Relaxed crystal structures

K4Ni3O6 (C2/m), no spin, relaxed in r2SCAN+U:
{"group": "C2/m", "cell": {"a": 8.874, "b": 6.066, "c": 7.82, "beta": 91.02}, "sites": [["K", "4i", 0.3191, 0, 0.6257], ["K", "4i", 0.3472, 0, 0.1051], ["Ni", "2a", 0, 0, 0], ["Ni", "4i", 0.0369, 0, 0.331], ["O", "4h", 0, 0.1981, 0.5], ["O", "8j", 0.0651, 0.2, 0.1596]]}

KNiAsO4 (R-3), relaxed in r2SCAN+U:
{"group": "R-3", "cell": {"a": 4.993, "c": 28.644}, "sites": [["K", "6c", 0, 0, 0.2888], ["Ni", "6c", 0, 0, 0.1653], ["As", "6c", 0, 0, 0.4394], ["O", "6c", 0, 0, 0.3811], ["O", "18f", 0.0052, 0.3441, 0.1249]]}
